Relaxed point defects in NbNaSSe (P-6m2)

Each is one defect in a periodic cell, named by the atoms that it adds and removes. Nearby atoms may have rearranged, and its site needn't be the most stable one. Unless it was free, the lattice is the bulk crystal's, which may come from another functional.

Se in place of one Na atom (Na17Nb18S18Se19, charge -3), loosely relaxed in r2SCAN:
72
Lattice="10.4761 0 0 5.238 9.0725 0 0 0 14.4383" pbc="T T T"
S 10.484 2.033 1.33
S 13.935 8.045 1.331
S 7.011 8.056 1.333
S 3.473 2.003 1.483
S 7.009 2.004 1.484
S 8.733 5.039 1.487
S 12.22 5.036 1.489
S 5.241 5.066 1.484
S 10.474 8.061 1.488
Na 5.24 3.027 3.443
Se 0.003 0.003 3.504
Na 3.168 0.003 3.461
Na 7.309 0 3.461
Na 1.585 2.74 3.461
Na 8.906 2.732 3.457
Na 10.483 6.051 3.467
Na 3.667 6.344 3.461
Na 6.821 6.343 3.463
Se 5.246 1.02 5.596
Se 3.504 4.035 5.596
Se 6.985 4.033 5.602
Se 10.48 4.013 5.599
Se 8.715 7.07 5.599
Se 12.244 7.069 5.6
Se 1.783 1.028 5.751
Se 8.707 1.022 5.751
Se 5.241 7.035 5.753
Nb 3.516 2.029 7.338
Nb 6.96 2.031 7.338
Nb 10.475 2.017 7.338
Nb 5.238 5.009 7.337
Nb 8.725 5.036 7.271
Nb 12.219 5.031 7.269
Nb 6.986 8.061 7.34
Nb 10.469 8.066 7.269
Nb 13.957 8.057 7.339
Se 1.765 1.02 9.005
Se 5.244 0.988 8.981
Se 8.724 1.018 9.003
Se 3.477 4.049 8.98
Se 7.011 4.048 8.98
Se 10.482 4.062 8.955
Se 5.243 7.049 9.003
Se 8.76 7.047 8.955
Se 12.197 7.042 8.955
Na 5.242 3.027 10.944
Na 0.002 0.001 10.962
Na 3.498 0.004 10.972
Na 6.983 0.002 10.968
Na 1.753 3.027 10.972
Na 8.73 3.026 10.97
Na 3.493 6.046 10.969
Na 6.986 6.047 10.97
Na 10.478 6.049 11.005
S 3.524 2.034 12.832
S 6.961 2.03 12.833
S 10.476 2.026 12.767
S 5.239 5.013 12.833
S 8.711 5.028 12.815
S 12.243 5.025 12.816
S 6.995 8.057 12.768
S 10.475 8.09 12.814
S 13.955 8.056 12.768
Nb 1.757 1.013 14.308
Nb 8.733 1.008 14.311
Nb 10.478 4.046 14.319
Nb 8.744 7.048 14.317
Nb 12.208 7.047 14.316
Nb 5.24 7.06 14.312
Nb 5.245 1.01 14.387
Nb 3.498 4.037 14.387
Nb 6.989 4.035 14.387

Se in place of one Na atom (Na17Nb18S18Se19, charge -2, atomic moments summing to 0.8 μB), loosely relaxed in r2SCAN:
72
Lattice="10.4761 0 0 5.238 9.0725 0 0 0 14.4383" pbc="T T T"
S 10.484 2.047 1.332
S 7.018 8.055 1.334
S 13.947 8.054 1.339
S 3.475 2.005 1.488
S 7.01 2.005 1.488
S 8.733 5.04 1.488
S 12.223 5.038 1.493
S 5.241 5.067 1.488
S 10.477 8.064 1.494
Na 5.243 3.029 3.442
Se -0.001 0 3.51
Na 3.198 0.002 3.46
Na 7.282 0.001 3.462
Na 1.601 2.766 3.46
Na 8.888 2.761 3.459
Na 10.479 6.049 3.468
Na 3.645 6.312 3.462
Na 6.838 6.315 3.461
Se 5.244 1.013 5.587
Se 3.499 4.036 5.589
Se 6.988 4.035 5.595
Se 10.479 4.011 5.597
Se 8.713 7.069 5.597
Se 12.244 7.069 5.596
Se 1.76 1.014 5.744
Se 8.715 1.016 5.751
Se 5.239 7.036 5.753
Nb 3.508 2.024 7.313
Nb 6.955 2.027 7.319
Nb 10.47 2.018 7.339
Nb 5.235 5.005 7.322
Nb 8.729 5.036 7.265
Nb 12.217 5.032 7.262
Nb 6.985 8.054 7.339
Nb 10.469 8.061 7.261
Nb 13.952 8.052 7.34
Se 10.482 4.063 8.949
Se 8.761 7.046 8.949
Se 12.195 7.042 8.948
Se 1.766 1.02 8.995
Se 5.239 0.993 8.96
Se 8.717 1.019 8.997
Se 3.478 4.041 8.962
Se 7.009 4.045 8.966
Se 5.241 7.04 8.999
Na 5.243 3.027 10.945
Na 0.002 0.001 10.962
Na 3.501 0.005 10.973
Na 6.982 0.002 10.969
Na 1.755 3.029 10.974
Na 8.73 3.027 10.971
Na 3.492 6.045 10.97
Na 6.987 6.046 10.971
Na 10.478 6.049 11.006
S 3.525 2.034 12.838
S 6.96 2.03 12.838
S 10.479 2.032 12.774
S 5.239 5.015 12.839
S 8.712 5.029 12.823
S 12.243 5.032 12.826
S 7 8.057 12.776
S 10.481 8.086 12.827
S 13.956 8.057 12.778
Nb 1.76 1.016 14.312
Nb 8.734 1.015 14.315
Nb 10.481 4.055 14.331
Nb 8.752 7.049 14.333
Nb 5.245 7.058 14.316
Nb 12.214 7.051 14.337
Nb 5.246 1.012 14.393
Nb 3.499 4.037 14.393
Nb 6.988 4.035 14.391

Se in place of one Nb atom (Na18Nb17S18Se19, charge +1, atomic moments summing to 1.6 μB), loosely relaxed in r2SCAN:
72
Lattice="10.4761 0 0 5.238 9.0725 0 0 0 14.4383" pbc="T T T"
Nb 1.75 1.009 0
Nb 5.24 1.019 0
Nb 8.733 1.01 0
Nb 3.491 4.035 0
Nb 6.981 4.038 0
Nb 10.479 4.031 0
Nb 5.238 7.059 0
Nb 8.727 7.055 0
Nb 12.227 7.057 0
S 3.492 2.017 1.536
S 6.985 2.026 1.537
S 10.476 2.011 1.537
S 5.232 5.041 1.54
S 8.723 5.032 1.537
S 12.221 5.033 1.541
S 6.982 8.059 1.534
S 10.466 8.071 1.528
S 13.972 8.064 1.541
Na 3.469 0.01 3.443
Na 6.952 0.009 3.362
Na 5.231 3.029 3.434
Na 8.754 3.013 3.445
Na 3.496 6.043 3.445
Na 6.984 6.051 3.431
Na 10.459 6.089 3.363
Na 0.051 0.003 3.46
Na 1.76 2.969 3.459
Se 8.671 0.919 5.507
Se 1.785 0.977 5.535
Se 5.244 0.999 5.531
Se 6.993 4.03 5.541
Se 10.54 4.164 5.494
Se 8.739 7.057 5.547
Se 12.199 7.097 5.487
Se 3.493 4.015 5.572
Se 5.261 7.044 5.568
Nb 3.517 1.952 7.22
Nb 6.918 1.982 7.218
Se 9.737 2.463 7.219
Nb 5.246 5.011 7.219
Nb 8.738 5.08 7.22
Nb 12.254 5.158 7.22
Nb 13.906 7.967 7.219
Nb 7.032 8.064 7.219
Nb 10.474 8.066 7.219
Se 8.671 0.919 8.929
Se 1.787 0.975 8.905
Se 5.245 0.999 8.907
Se 3.493 4.015 8.867
Se 6.993 4.029 8.898
Se 10.541 4.162 8.946
Se 5.261 7.044 8.87
Se 8.739 7.056 8.892
Se 12.2 7.097 8.951
Na 0.052 0.004 10.978
Na 3.47 0.01 10.996
Na 1.76 2.969 10.98
Na 5.231 3.029 11.004
Na 8.754 3.013 10.993
Na 3.495 6.042 10.994
Na 6.984 6.052 11.007
Na 6.953 0.009 11.077
Na 10.459 6.089 11.076
S 3.493 2.018 12.904
S 6.984 2.026 12.901
S 10.476 2.012 12.902
S 5.232 5.041 12.899
S 8.723 5.033 12.902
S 12.221 5.033 12.897
S 6.982 8.059 12.905
S 10.465 8.072 12.91
S 13.972 8.064 12.897

Se in place of one Nb atom (Na18Nb17S18Se19, charge -1), loosely relaxed in r2SCAN:
72
Lattice="10.4761 0 0 5.238 9.0725 0 0 0 14.4383" pbc="T T T"
Nb 1.761 1.003 0.001
Nb 5.251 1.014 0.002
Nb 8.744 1.002 0.002
Nb 3.5 4.029 0.002
Nb 6.991 4.031 0.002
Nb 10.49 4.023 0.001
Nb 8.734 7.045 0.002
Nb 12.234 7.049 0
Nb 5.245 7.05 0.002
S 3.504 2.013 1.541
S 6.999 2.023 1.542
S 10.487 2.003 1.542
S 5.241 5.035 1.545
S 8.737 5.023 1.541
S 12.231 5.027 1.545
S 6.99 8.051 1.537
S 10.471 8.064 1.53
S 13.981 8.054 1.543
Na 6.946 0.002 3.383
Na 10.474 6.101 3.418
Na 3.465 0.009 3.493
Na 1.775 2.958 3.513
Na 5.261 3.031 3.486
Na 8.786 3.014 3.512
Na 3.496 6.034 3.5
Na 7.006 6.034 3.478
Na 5.301 9.056 3.508
Se 8.674 0.879 5.458
Se 1.756 0.979 5.538
Se 5.242 0.991 5.512
Se 7.025 4.015 5.548
Se 10.591 4.182 5.496
Se 8.742 7.07 5.54
Se 12.219 7.113 5.486
Se 3.511 3.993 5.573
Se 5.277 7.007 5.552
Nb 3.52 1.936 7.222
Nb 6.926 1.904 7.219
Se 9.621 2.487 7.216
Nb 5.254 5 7.222
Nb 8.809 5.11 7.22
Nb 12.277 5.171 7.218
Nb 13.944 7.93 7.222
Nb 6.995 8.031 7.223
Nb 10.486 8.076 7.221
Se 1.758 0.979 8.907
Se 5.244 0.992 8.928
Se 3.51 3.993 8.868
Se 7.027 4.014 8.89
Se 10.589 4.182 8.945
Se 5.276 7.007 8.891
Se 8.743 7.069 8.9
Se 8.673 0.878 8.983
Se 12.218 7.111 8.956
Na 3.466 0.008 10.948
Na 1.775 2.96 10.93
Na 8.786 3.01 10.928
Na 3.495 6.033 10.941
Na 5.298 9.058 10.932
Na 5.262 3.029 10.954
Na 7.006 6.034 10.963
Na 10.473 6.1 11.023
Na 6.945 0.001 11.058
S 3.504 2.013 12.901
S 6.997 2.023 12.902
S 10.486 2.003 12.9
S 5.24 5.034 12.896
S 8.735 5.024 12.9
S 12.23 5.026 12.896
S 6.99 8.051 12.904
S 10.467 8.065 12.913
S 13.98 8.055 12.898

Se in place of one Nb atom (Na18Nb17S18Se19, charge -3), relaxed in r2SCAN:
72
Lattice="10.4761 0 0 5.238 9.0725 0 0 0 14.4383" pbc="T T T"
Se 1.734 2.023 0.009
Nb 6.985 4.034 0.001
Nb 5.249 7.015 0.004
Nb 8.741 7.022 -0.001
Nb 12.233 7.021 0.005
Nb 5.374 0.979 0.09
Nb 3.615 3.971 0.113
S 10.317 2.015 1.505
S 8.752 5.016 1.511
S 12.182 4.987 1.543
S 13.963 8.048 1.533
S 7.078 2.034 1.575
S 5.291 5.061 1.589
S 7.003 7.986 1.568
S 10.497 7.988 1.553
S 3.962 2.089 1.881
Na 1.834 2.908 3.278
Na 5.285 9.045 3.31
Na 8.709 9.045 3.339
Na 6.963 0.02 3.375
Na 10.491 6.018 3.411
Na 13.951 6.026 3.373
Na 7.034 6.074 3.414
Na 8.764 3.068 3.461
Na 5.457 3.146 3.604
Se 1.745 1.015 5.545
Se 8.736 1.022 5.533
Se 3.474 4.04 5.537
Se 10.496 4.04 5.549
Se 5.236 7.08 5.529
Se 12.221 7.073 5.539
Se 5.24 1.008 5.555
Se 7.026 4.079 5.582
Se 8.748 7.073 5.557
Nb 3.484 2.017 7.216
Nb 6.976 2.017 7.216
Nb 10.469 2.017 7.221
Nb 5.202 5.063 7.199
Nb 8.75 5.06 7.236
Nb 12.215 5.051 7.218
Nb 6.977 8.066 7.218
Nb 10.476 8.073 7.23
Nb 13.958 8.073 7.207
Se 1.752 1.014 8.892
Se 5.238 1.021 8.902
Se 8.729 1.01 8.881
Se 3.478 4.041 8.888
Se 10.498 4.04 8.898
Se 6.939 4.079 8.851
Se 5.224 7.074 8.883
Se 8.737 7.078 8.906
Se 12.229 7.073 8.899
Na 8.495 3.156 10.828
Na 5.197 3.062 10.979
Na 13.948 6.022 11.037
Na 6.933 6.079 11.025
Na 7.015 0.021 11.064
Na 10.487 6.021 11.063
Na 8.7 9.048 11.132
Na 5.272 9.053 11.105
Na 12.138 2.911 11.155
S 9.997 2.106 12.543
S 3.635 2.021 12.93
S 6.879 2.03 12.87
S 5.218 5.01 12.922
S 12.252 4.986 12.897
S 8.673 5.068 12.863
S 6.983 7.99 12.872
S 10.497 8.039 12.91
S 13.96 7.996 12.891
Nb 10.353 3.956 14.323
Nb 8.607 0.996 14.354

Se in place of one Nb atom (Na18Nb17S18Se19, charge -5), relaxed in r2SCAN:
72
Lattice="10.4761 0 0 5.238 9.0725 0 0 0 14.4383" pbc="T T T"
Nb 8.585 0.985 0.021
Nb 10.329 3.931 0.016
Nb 6.984 4.054 0.002
Nb 8.729 6.995 0.007
Nb 12.234 7.029 0.002
S 12.228 5 1.536
S 10.497 8.013 1.544
S 13.958 8.011 1.548
S 6.969 2.049 1.571
S 5.25 5.031 1.567
S 8.701 5.04 1.572
S 6.992 8.003 1.555
S 3.868 2.027 1.699
S 10.039 2.056 1.791
Na 1.74 2.841 3.119
Na 6.99 0.032 3.348
Na 5.27 9.046 3.302
Na 8.709 9.049 3.297
Na 10.503 6.002 3.369
Na 13.941 6.006 3.376
Na 6.975 6.09 3.395
Na 5.327 3.117 3.539
Na 8.588 3.138 3.582
Se 1.745 1.014 5.538
Se 5.233 1.013 5.535
Se 8.728 1.008 5.547
Se 3.469 4.033 5.536
Se 10.503 4.037 5.534
Se 5.226 7.074 5.538
Se 8.744 7.076 5.529
Se 12.222 7.07 5.526
Se 6.973 4.085 5.586
Nb 3.479 2.016 7.222
Nb 6.967 2.007 7.219
Nb 10.468 2.019 7.22
Nb 12.22 5.047 7.221
Nb 5.189 5.065 7.222
Nb 8.764 5.07 7.218
Nb 6.981 8.06 7.219
Nb 10.473 8.075 7.216
Nb 13.951 8.064 7.221
Se 1.742 1.013 8.907
Se 5.235 1.01 8.9
Se 8.726 1.01 8.897
Se 3.467 4.032 8.908
Se 10.501 4.036 8.901
Se 6.988 4.081 8.853
Se 5.226 7.077 8.905
Se 8.746 7.077 8.906
Se 12.218 7.071 8.913
Na 5.376 3.134 10.874
Na 8.632 3.125 10.884
Na 6.991 6.089 11.036
Na 6.982 0.027 11.097
Na 3.472 6.013 11.058
Na 10.496 6.012 11.055
Na 8.707 9.046 11.14
Na 5.27 9.051 11.147
Na 1.763 2.839 11.33
S 3.946 2.042 12.676
S 10.068 2.039 12.727
S 7.008 2.046 12.877
S 5.268 5.041 12.859
S 8.714 5.037 12.882
S 12.219 5.019 12.875
S 6.992 7.997 12.88
S 10.493 8.008 12.905
S 13.958 8.019 12.899
Nb 5.409 0.983 14.43
Se 1.741 2.219 14.394
Nb 3.648 3.943 14.415
Nb 5.252 6.992 14.437

Se in place of one Nb atom (Na18Nb17S18Se19, charge -2, atomic moments summing to 0.8 μB), relaxed in r2SCAN:
72
Lattice="10.4761 0 0 5.238 9.0725 0 0 0 14.4383" pbc="T T T"
Se 1.737 2.023 0.004
Nb 6.985 4.035 0.001
Nb 5.261 7.006 0.004
Nb 12.229 7.021 0.005
Nb 5.352 0.998 0.091
Nb 3.606 3.974 0.117
S 10.326 2.023 1.5
S 8.755 5.006 1.507
S 12.182 4.995 1.544
S 6.998 7.972 1.548
S 10.483 7.993 1.547
S 13.965 8.049 1.523
S 7.083 2.027 1.556
S 5.291 5.054 1.591
S 3.96 2.096 1.88
Na 1.834 2.921 3.308
Na 5.277 9.041 3.338
Na 6.96 0.015 3.4
Na 10.489 6.022 3.436
Na 13.947 6.03 3.397
Na 7.033 6.074 3.435
Na 8.705 9.048 3.362
Na 8.767 3.061 3.48
Na 5.449 3.143 3.624
Se 1.743 1.015 5.545
Se 8.736 1.022 5.534
Se 3.474 4.041 5.538
Se 5.236 7.08 5.53
Se 12.22 7.075 5.541
Se 5.24 1.01 5.556
Se 10.496 4.041 5.551
Se 7.027 4.079 5.583
Se 8.746 7.074 5.558
Nb 3.483 2.016 7.216
Nb 6.977 2.017 7.217
Nb 10.47 2.019 7.222
Nb 5.204 5.063 7.201
Nb 8.752 5.061 7.237
Nb 12.218 5.053 7.218
Nb 6.977 8.067 7.22
Nb 10.474 8.074 7.23
Nb 13.96 8.075 7.208
Se 1.75 1.014 8.894
Se 5.238 1.021 8.903
Se 8.729 1.01 8.88
Se 3.478 4.04 8.887
Se 10.5 4.043 8.898
Se 6.94 4.08 8.852
Se 5.225 7.076 8.882
Se 8.737 7.078 8.908
Se 12.229 7.075 8.897
Na 8.515 3.147 10.802
Na 7.014 0.015 11.04
Na 5.202 3.055 10.958
Na 3.48 6.022 11.005
Na 10.496 6.029 11.042
Na 6.938 6.076 11.004
Na 12.135 2.922 11.128
Na 8.698 9.043 11.101
Na 5.266 9.054 11.085
S 9.997 2.112 12.551
S 3.634 2.028 12.934
S 6.885 2.024 12.887
S 5.216 5 12.922
S 12.258 4.994 12.897
S 8.679 5.056 12.862
S 6.978 7.976 12.89
S 10.482 8.046 12.92
S 13.96 7.994 12.894
Nb 10.37 3.962 14.322
Nb 8.634 0.997 14.352
Nb 8.708 7.008 14.434

S in place of one Na atom (Na17Nb18S19Se18, charge -1), relaxed in r2SCAN:
72
Lattice="10.4761 0 0 5.238 9.0725 0 0 0 14.4383" pbc="T T T"
S 10.469 2.039 1.383
S 13.942 8.06 1.385
S 3.468 2.014 1.51
S 6.972 2.023 1.472
S 12.219 5.041 1.514
S 5.228 5.061 1.509
S 8.721 5.065 1.499
S 6.944 8.09 1.472
S 10.447 8.057 1.502
Na 5.207 3.043 3.434
Na 8.701 3.098 3.365
Na 6.922 6.18 3.448
Na 12.142 9.062 3.365
Na 12.046 2.814 3.45
Na 10.512 6.03 3.475
Na 14.065 6.306 3.452
Na 8.588 9.066 3.454
S 9.392 0.623 3.827
Se 5.285 0.993 5.562
Se 3.522 4.027 5.575
Se 7.03 4.016 5.559
Se 10.515 3.984 5.603
Se 8.764 7.04 5.581
Se 12.286 7.058 5.604
Se 1.789 0.997 5.656
Se 5.282 7.035 5.653
Se 8.868 0.924 5.887
Nb 10.511 8.045 7.25
Nb 3.543 1.987 7.264
Nb 6.992 2.014 7.265
Nb 5.287 5.006 7.264
Nb 8.763 5.004 7.252
Nb 12.241 5.025 7.259
Nb 7.022 8.04 7.287
Nb 10.588 2.022 7.363
Nb 14.02 7.949 7.36
Se 5.284 0.985 8.925
Se 3.532 4.02 8.917
Se 7.031 4.018 8.928
Se 8.783 7.031 8.918
Se 1.842 0.98 8.979
Se 8.762 0.993 8.97
Se 10.515 4.062 8.963
Se 5.323 7 8.981
Se 12.216 7.021 8.961
Na 1.77 3.024 10.972
Na 5.242 3.025 10.96
Na 8.736 3.023 10.986
Na 3.506 6.036 10.97
Na 7.016 6.031 10.998
Na 10.479 6.049 11.025
Na 5.255 9.066 10.971
Na 8.762 9.058 10.994
Na 12.225 9.071 10.987
S 6.953 2.031 12.846
S 10.474 2.032 12.809
S 6.975 8.069 12.837
S 13.951 8.057 12.81
S 3.495 2.029 12.859
S 5.227 5.032 12.859
S 8.711 5.048 12.861
S 12.231 5.035 12.853
S 10.457 8.073 12.863
Nb 8.72 1.019 14.345
Nb 1.738 1.021 14.367
Nb 5.226 1.017 14.4
Nb 3.488 4.04 14.41
Nb 6.971 4.043 14.4
Nb 10.476 4.051 14.369
Nb 5.225 7.065 14.369
Nb 8.704 7.073 14.393
Nb 12.208 7.053 14.369

S in place of one Na atom (Na17Nb18S19Se18, charge -3), loosely relaxed in r2SCAN:
72
Lattice="10.4761 0 0 5.238 9.0725 0 0 0 14.4383" pbc="T T T"
S 10.483 2.025 1.343
S 7.004 8.059 1.341
S 13.941 8.05 1.341
S 3.474 2.003 1.487
S 7.007 2.004 1.489
S 8.731 5.038 1.492
S 12.221 5.036 1.495
S 5.24 5.066 1.488
S 10.473 8.062 1.493
Na 5.24 3.028 3.444
Na 3.117 0.004 3.463
Na 7.352 0 3.464
Na 1.565 2.701 3.466
Na 8.926 2.693 3.46
Na 10.483 6.051 3.464
Na 3.697 6.391 3.465
Na 6.794 6.39 3.468
S 5.251 9.062 3.507
Se 5.246 1.018 5.589
Se 3.503 4.037 5.59
Se 6.987 4.035 5.595
Se 10.48 4.015 5.594
Se 8.717 7.07 5.595
Se 12.243 7.068 5.596
Se 1.775 1.023 5.739
Se 8.718 1.016 5.736
Se 5.242 7.044 5.744
Nb 3.513 2.027 7.326
Nb 6.965 2.028 7.324
Nb 10.475 2.016 7.328
Nb 5.238 5.012 7.326
Nb 8.726 5.037 7.265
Nb 12.221 5.031 7.264
Nb 6.986 8.061 7.332
Nb 10.47 8.067 7.264
Nb 13.958 8.057 7.331
Se 1.765 1.02 8.998
Se 5.245 0.992 8.972
Se 8.726 1.018 8.995
Se 3.479 4.048 8.973
Se 7.01 4.046 8.972
Se 10.482 4.061 8.95
Se 5.244 7.049 8.997
Se 8.76 7.047 8.951
Se 12.199 7.043 8.95
Na 5.242 3.027 10.945
Na 0.002 0.001 10.962
Na 3.499 0.004 10.97
Na 6.982 0.002 10.967
Na 1.753 3.027 10.973
Na 8.73 3.026 10.97
Na 3.492 6.046 10.969
Na 6.987 6.046 10.969
Na 10.478 6.049 11.003
S 3.521 2.032 12.836
S 6.961 2.029 12.838
S 10.475 2.025 12.776
S 5.238 5.015 12.837
S 8.712 5.027 12.821
S 12.24 5.026 12.823
S 6.994 8.057 12.774
S 10.475 8.087 12.82
S 13.955 8.057 12.775
Nb 1.755 1.012 14.316
Nb 8.733 1.008 14.32
Nb 10.477 4.044 14.33
Nb 8.742 7.049 14.326
Nb 12.21 7.049 14.326
Nb 5.24 7.061 14.32
Nb 5.244 1.009 14.391
Nb 3.497 4.037 14.392
Nb 6.989 4.035 14.392

S in place of one Na atom (Na17Nb18S19Se18, charge -2, atomic moments summing to 0.7 μB), relaxed in r2SCAN:
72
Lattice="10.4761 0 0 5.238 9.0725 0 0 0 14.4383" pbc="T T T"
S 10.483 2.039 1.345
S 7.012 8.057 1.342
S 13.952 8.058 1.35
S 3.475 2.005 1.492
S 7.009 2.006 1.493
S 8.731 5.039 1.494
S 12.224 5.037 1.499
S 5.241 5.067 1.493
S 10.476 8.065 1.499
Na 5.243 3.03 3.443
Na 3.153 0.004 3.462
Na 7.319 0.002 3.464
Na 1.582 2.729 3.463
Na 8.909 2.723 3.462
Na 10.479 6.049 3.465
Na 3.671 6.353 3.466
Na 6.812 6.357 3.463
S 5.246 9.059 3.515
Se 5.243 1.011 5.581
Se 3.498 4.037 5.583
Se 6.99 4.037 5.588
Se 10.48 4.013 5.592
Se 8.715 7.069 5.593
Se 12.243 7.068 5.592
Se 1.753 1.01 5.731
Se 8.722 1.012 5.736
Se 5.24 7.045 5.742
Nb 3.506 2.023 7.303
Nb 6.957 2.025 7.306
Nb 10.47 2.018 7.329
Nb 5.234 5.009 7.311
Nb 8.728 5.036 7.26
Nb 12.218 5.032 7.257
Nb 6.986 8.055 7.332
Nb 10.47 8.062 7.256
Nb 13.953 8.053 7.332
Se 10.483 4.061 8.944
Se 8.761 7.047 8.945
Se 12.197 7.042 8.943
Se 1.766 1.02 8.988
Se 5.24 0.996 8.952
Se 8.718 1.019 8.989
Se 3.481 4.04 8.955
Se 7.007 4.044 8.958
Se 5.241 7.041 8.992
Na 5.243 3.028 10.947
Na 0.002 0.001 10.963
Na 3.502 0.005 10.973
Na 6.981 0.002 10.969
Na 1.755 3.029 10.974
Na 8.73 3.027 10.972
Na 3.492 6.045 10.971
Na 6.988 6.045 10.972
Na 10.478 6.049 11.005
S 3.523 2.033 12.842
S 6.962 2.029 12.843
S 10.478 2.031 12.783
S 5.238 5.016 12.843
S 8.714 5.029 12.829
S 12.241 5.032 12.832
S 6.999 8.057 12.782
S 10.48 8.083 12.833
S 13.956 8.058 12.785
Nb 1.759 1.015 14.321
Nb 8.734 1.014 14.324
Nb 10.48 4.052 14.342
Nb 8.751 7.049 14.342
Nb 5.244 7.059 14.324
Nb 12.214 7.052 14.346
Nb 5.245 1.012 14.398
Nb 3.498 4.038 14.398
Nb 6.988 4.035 14.396

S in place of one Nb atom (Na18Nb17S19Se18, charge +1, atomic moments summing to 1.6 μB), loosely relaxed in r2SCAN:
72
Lattice="10.4761 0 0 5.238 9.0725 0 0 0 14.4383" pbc="T T T"
Nb 1.76 1.002 0.002
Nb 5.252 1.007 0.002
Nb 8.745 1.002 0.001
Nb 3.503 4.026 0.002
Nb 6.995 4.029 0.001
Nb 10.491 4.025 0.001
Nb 8.74 7.048 0.001
Nb 12.238 7.048 0.001
Nb 5.249 7.051 0.002
S 3.504 2.007 1.537
S 6.996 2.015 1.538
S 10.486 2.005 1.538
S 5.245 5.032 1.54
S 8.736 5.026 1.538
S 12.233 5.024 1.543
S 6.993 8.053 1.535
S 10.48 8.059 1.533
S 13.982 8.056 1.543
Na 6.972 0.005 3.381
Na 5.24 3.018 3.434
Na 8.758 3.011 3.445
Na 3.507 6.034 3.447
Na 6.993 6.048 3.43
Na 10.475 6.065 3.385
Na 0.059 0.001 3.46
Na 3.481 -0.001 3.451
Na 1.77 2.958 3.461
Se 8.717 0.948 5.536
Se 1.788 0.969 5.54
Se 5.258 0.994 5.538
Se 6.994 4.029 5.54
Se 10.547 4.106 5.522
Se 8.752 7.039 5.549
Se 12.21 7.091 5.496
Se 3.497 4.003 5.575
Se 5.269 7.045 5.57
Nb 3.521 1.941 7.221
Nb 6.943 1.983 7.22
S 9.642 2.514 7.221
Nb 5.246 5.011 7.221
Nb 8.754 5.054 7.221
Nb 12.25 5.138 7.221
Nb 13.92 7.984 7.22
Nb 7.044 8.054 7.221
Nb 10.486 8.057 7.22
Se 8.717 0.947 8.901
Se 1.791 0.968 8.905
Se 5.26 0.993 8.903
Se 3.497 4.003 8.867
Se 6.994 4.028 8.901
Se 10.548 4.106 8.92
Se 5.268 7.045 8.871
Se 8.752 7.039 8.892
Se 12.211 7.091 8.944
Na 0.059 0.001 10.981
Na 3.482 0 10.992
Na 1.769 2.958 10.982
Na 5.24 3.018 11.008
Na 8.757 3.012 10.995
Na 3.506 6.034 10.994
Na 6.992 6.049 11.01
Na 6.974 0.005 11.061
Na 10.475 6.066 11.056
S 3.504 2.007 12.906
S 6.995 2.015 12.903
S 10.485 2.005 12.903
S 5.244 5.033 12.901
S 8.736 5.027 12.902
S 12.233 5.024 12.898
S 6.993 8.053 12.906
S 10.479 8.06 12.908
S 13.983 8.056 12.898

S in place of one Nb atom (Na18Nb17S19Se18, charge -1, atomic moments summing to 1.5 μB), loosely relaxed in r2SCAN:
72
Lattice="10.4761 0 0 5.238 9.0725 0 0 0 14.4383" pbc="T T T"
Nb 1.761 1.002 0.002
Nb 8.745 1.002 0.002
Nb 6.992 4.03 0.002
Nb 10.491 4.026 0.003
Nb 8.729 7.042 0.015
Nb 5.246 7.051 0.013
Nb 12.234 7.051 0.002
S 3.507 2.015 1.531
S 7.001 2.019 1.54
S 10.487 2.004 1.54
S 5.24 5.033 1.547
S 8.733 5.023 1.543
S 12.24 5.03 1.531
S 10.478 8.093 1.527
S 6.99 8.056 1.551
S 13.977 8.057 1.554
Na 6.988 0.038 3.44
Na 10.495 6.178 3.351
Na 0.057 0.004 3.52
Na 3.476 0.047 3.513
Na 1.78 2.972 3.489
Na 5.267 3.016 3.466
Na 8.814 3.04 3.53
Na 3.481 6.025 3.503
Na 7.002 6.031 3.499
Se 10.638 4.299 5.273
Se 7.004 3.99 5.536
Se 8.755 7.09 5.508
Se 12.271 7.145 5.534
Se 8.727 0.949 5.569
Se 1.754 1.008 5.558
Se 5.292 1.012 5.569
Se 3.547 3.995 5.558
Se 5.259 7.052 5.584
Nb 8.843 5.057 7.113
Nb 12.251 5.106 7.149
Nb 3.519 1.944 7.223
S 9.465 2.583 7.203
Nb 5.265 5.006 7.224
Nb 7.043 8.052 7.215
Nb 10.482 8.06 7.217
Nb 7.004 1.901 7.318
Nb 13.935 7.997 7.302
Se 1.748 0.978 8.883
Se 5.232 0.97 8.933
Se 3.498 4.008 8.856
Se 7.043 4.044 8.894
Se 10.542 4.087 8.866
Se 5.299 7.02 8.892
Se 8.755 7.011 8.859
Se 12.186 7.001 8.91
Se 8.58 0.75 9.193
Na 1.757 2.96 10.91
Na 5.268 3.02 10.938
Na 8.769 2.953 10.907
Na 3.501 6.06 10.939
Na 8.688 9.058 10.93
Na 7.011 6.029 10.975
Na 10.453 6.029 10.99
Na 5.295 9.06 10.957
Na 12.121 8.997 11.106
S 3.499 2.011 12.89
S 6.998 2.021 12.901
S 10.488 2.008 12.903
S 5.243 5.037 12.896
S 8.735 5.02 12.903
S 12.228 5.029 12.887
S 6.991 8.047 12.913
S 10.448 8.042 12.917
S 13.984 8.047 12.913
Nb 5.251 1.019 14.429
Nb 3.502 4.03 14.43
